Relaxed structures from a DFT study of gaseous C5F12; name: perfluoropentane

They can include metastable forms and fragments. An ion may have rearranged or come apart. Learned potentials proposed many of the starting structures.

The neutral form of the molecule with SMILES FC(F)(F)C(F)(F)C(F)(F)C(F)(F)C(F)(F)F (5 C and 12 F atoms, singlet), relaxed in ωB97X-D3(BJ):
17
pbc="F F F"
F 1.945 1.431 2.01
C 2.336 0.853 0.874
F 3.524 0.279 1.073
F 2.461 1.787 -0.074
C 1.315 -0.244 0.427
F 1.082 -1.041 1.489
F 1.891 -0.966 -0.552
C -0.041 0.329 -0.103
F 0.154 0.797 -1.352
F -0.427 1.351 0.688
C -1.189 -0.735 -0.129
F -0.705 -1.906 -0.588
F -1.647 -0.906 1.125
C -2.403 -0.338 -1.029
F -3.404 -1.191 -0.798
F -2.813 0.9 -0.739
F -2.079 -0.401 -2.321

The cation of the molecule with SMILES FC(F)(F)C(F)(F)C(F)(F)C(F)(F)C(F)(F)F (5 C and 12 F atoms, charge +1, doublet), relaxed in ωB97X-D3(BJ):
17
pbc="F F F"
F 1 2.048 2.106
C 1.825 1.5 1.236
F 2.99 1.234 1.789
F 1.968 2.267 0.169
C 1.219 0.07 0.783
F 0.844 -0.617 1.835
F 2.079 -0.589 0.047
C -0.112 0.383 -0.184
F 0.293 0.761 -1.359
F -0.903 1.251 0.373
C -0.914 -1.1 -0.277
F -0.045 -2.048 -0.52
F -1.524 -1.272 0.866
C -1.979 -0.984 -1.493
F -2.743 -2.051 -1.395
F -2.684 0.123 -1.346
F -1.315 -0.977 -2.631

The anion of the molecule with SMILES FC(F)(F)C(F)(F)C(F)(F)C(F)(F)C(F)(F)F (5 C and 12 F atoms, charge -1, doublet), relaxed in ωB97X-D3(BJ):
17
pbc="F F F"
F 1.692 0.676 2.498
C 2.183 0.203 1.358
F 3.223 -0.608 1.693
F 2.686 1.203 0.629
C 1.13 -0.63 0.552
F 0.547 -1.479 1.439
F 1.891 -1.416 -0.307
C 0.104 0.136 -0.206
F 0.619 0.77 -1.293
F -0.241 1.771 0.913
C -1.255 -0.423 -0.402
F -1.244 -1.74 -0.888
F -1.966 -0.497 0.753
C -2.126 0.351 -1.44
F -3.375 -0.166 -1.433
F -2.224 1.65 -1.181
F -1.646 0.198 -2.688

The neutral form of the molecule with SMILES F[C](C(F)(F)F)C(F)(F)C(F)(F)C(F)(F)F (5 C and 11 F atoms, doublet), relaxed in ωB97X-D3(BJ):
16
pbc="F F F"
F 1.619 -0.901 -1.391
C 1.211 -0.139 -0.392
C 2.143 -0.015 0.789
F 2.933 1.073 0.695
F 2.933 -1.093 0.853
F 1.452 0.085 1.934
C 0.051 0.776 -0.689
F 0.235 1.348 -1.906
F -0.003 1.752 0.244
C -1.34 0.067 -0.754
F -2.266 0.975 -1.114
F -1.271 -0.895 -1.699
C -1.817 -0.604 0.569
F -0.93 -1.529 0.962
F -2.991 -1.2 0.359
F -1.958 0.299 1.54

The cation of the molecule with SMILES F[C](C(F)(F)F)C(F)(F)C(F)(F)C(F)(F)F (5 C and 11 F atoms, charge +1, singlet), relaxed in ωB97X-D3(BJ):
16
pbc="F F F"
F -0.778 -0.8 1.668
C -0.759 -0.002 0.611
C -2.183 0.589 0.338
F -2.7 0.994 1.487
F -2.934 -0.368 -0.197
F -2.086 1.616 -0.501
C -0.075 -0.725 -0.587
F -0.274 -0.028 -1.718
F -0.502 -1.971 -0.717
C 1.485 -0.769 -0.358
F 1.799 -1.514 0.693
F 2.099 -1.198 -1.462
C 2.06 0.662 -0.093
F 0.105 1.061 0.888
F 1.995 1.548 -0.965
F 2.748 0.904 0.913

The anion of the molecule with SMILES F[C](C(F)(F)F)C(F)(F)C(F)(F)C(F)(F)F (5 C and 11 F atoms, charge -1, singlet), relaxed in ωB97X-D3(BJ):
16
pbc="F F F"
F 1.046 -1.369 -0.812
C 1.063 -0.159 -0.064
C 2.395 0.449 -0.218
F 2.818 0.717 -1.515
F 3.388 -0.36 0.265
F 2.508 1.637 0.43
C -0.109 0.646 -0.402
F -0.197 1.175 -1.725
F -0.201 1.765 0.385
C -1.469 -0.111 -0.264
F -2.482 0.796 -0.359
F -1.645 -1.012 -1.256
C -1.696 -0.868 1.08
F -0.951 -1.965 1.184
F -2.993 -1.261 1.138
F -1.474 -0.079 2.136

The neutral form of the molecule with SMILES F[C](C(F)(F)C(F)(F)F)C(F)(F)C(F)(F)F (5 C and 11 F atoms, doublet), relaxed in ωB97X-D3(BJ):
16
pbc="F F F"
F 0.093 1.715 0.927
C 0.022 0.565 0.281
C -1.353 0.138 -0.166
F -2.058 1.234 -0.531
F -1.261 -0.699 -1.223
C -2.174 -0.586 0.946
F -1.538 -1.698 1.328
F -3.386 -0.91 0.497
F -2.301 0.222 2.005
C 1.321 -0.184 0.12
F 1.08 -1.499 -0.072
F 2.063 -0.031 1.243
C 2.187 0.319 -1.076
F 1.514 0.157 -2.22
F 2.461 1.619 -0.917
F 3.329 -0.363 -1.143

The anion of the molecule with SMILES F[C](C(F)(F)C(F)(F)F)C(F)(F)C(F)(F)F (5 C and 11 F atoms, charge -1, singlet), relaxed in ωB97X-D3(BJ):
16
pbc="F F F"
F 0.177 0.08 1.587
C 0.014 -0.174 0.199
C 1.228 0.216 -0.522
F 1.061 0.113 -1.876
F 1.682 1.541 -0.314
C 2.49 -0.636 -0.185
F 2.836 -0.553 1.109
F 3.557 -0.226 -0.91
F 2.3 -1.933 -0.48
C -1.277 0.318 -0.272
F -1.622 -0.212 -1.494
F -1.424 1.721 -0.492
C -2.461 0.007 0.695
F -3.639 0.253 0.076
F -2.483 -1.28 1.075
F -2.44 0.766 1.802

The neutral form of the molecule with SMILES F[C](F)C(F)(F)C(F)(F)C(F)(F)C(F)(F)F (5 C and 11 F atoms, doublet), relaxed in ωB97X-D3(BJ):
16
pbc="F F F"
F 2.184 -1.478 2.01
C 2.284 -1.494 0.692
F 2.087 -2.698 0.188
C 1.581 -0.347 -0.027
F 2.166 0.809 0.353
F 1.746 -0.523 -1.356
C 0.048 -0.249 0.279
F -0.099 0.235 1.53
F -0.469 -1.496 0.237
C -0.748 0.65 -0.722
F -0.954 -0.045 -1.856
F -0.03 1.755 -1.006
C -2.141 1.116 -0.188
F -2 2.019 0.782
F -2.833 0.073 0.279
F -2.823 1.673 -1.192

The anion of the molecule with SMILES F[C](F)C(F)(F)C(F)(F)C(F)(F)C(F)(F)F (5 C and 11 F atoms, charge -1, singlet), relaxed in ωB97X-D3(BJ):
16
pbc="F F F"
F 2.476 -0.718 -1.131
C 1.776 0.508 -0.925
F 2.826 1.463 -0.855
C 1.286 0.415 0.505
F 2.231 0.176 1.499
F 0.7 1.604 0.867
C 0.206 -0.68 0.733
F -0.312 -0.521 1.985
F 0.762 -1.913 0.691
C -1.016 -0.742 -0.243
F -1.876 -1.661 0.294
F -0.649 -1.2 -1.448
C -1.878 0.545 -0.446
F -2.986 0.193 -1.137
F -1.264 1.497 -1.125
F -2.282 1.034 0.736
